Relaxed crystal structures

HfPN (P4/nmm), relaxed in PBEsol:
{"group": "P4/nmm", "origin": 2, "cell": {"a": 3.199, "c": 7.294}, "sites": [["P", "2a", 0.75, 0.25, 0], ["Hf", "2c", 0.25, 0.25, 0.3299], ["N", "2c", 0.25, 0.25, 0.6223]]}

Hf3Si2N3 (I4/mmm), relaxed in PBEsol:
{"group": "I4/mmm", "cell": {"a": 3.196, "c": 19.699}, "sites": [["Si", "4d", 0, 0.5, 0.25], ["Hf", "2a", 0, 0, 0], ["Hf", "4e", 0, 0, 0.3698], ["N", "2b", 0, 0, 0.5], ["N", "4e", 0, 0, 0.1076]]}

Hf4N3Se2 (R-3m), relaxed in r2SCAN:
{"group": "R-3m", "cell": {"a": 3.544, "c": 37.933}, "sites": [["N", "3a", 0, 0, 0], ["Hf", "6c", 0, 0, 0.3048], ["Se", "6c", 0, 0, 0.4108], ["Hf", "6c", 0, 0, 0.201], ["N", "6c", 0, 0, 0.1434]]}

Hf3TlN (Cmcm), relaxed in r2SCAN:
{"group": "Cmcm", "cell": {"a": 3.343, "b": 11.883, "c": 8.995}, "sites": [["Hf", "4c", 0, 0.0358, 0.25], ["Hf", "8f", 0, 0.3801, 0.0392], ["Tl", "4c", 0, 0.7452, 0.25], ["N", "4a", 0, 0, 0]]}
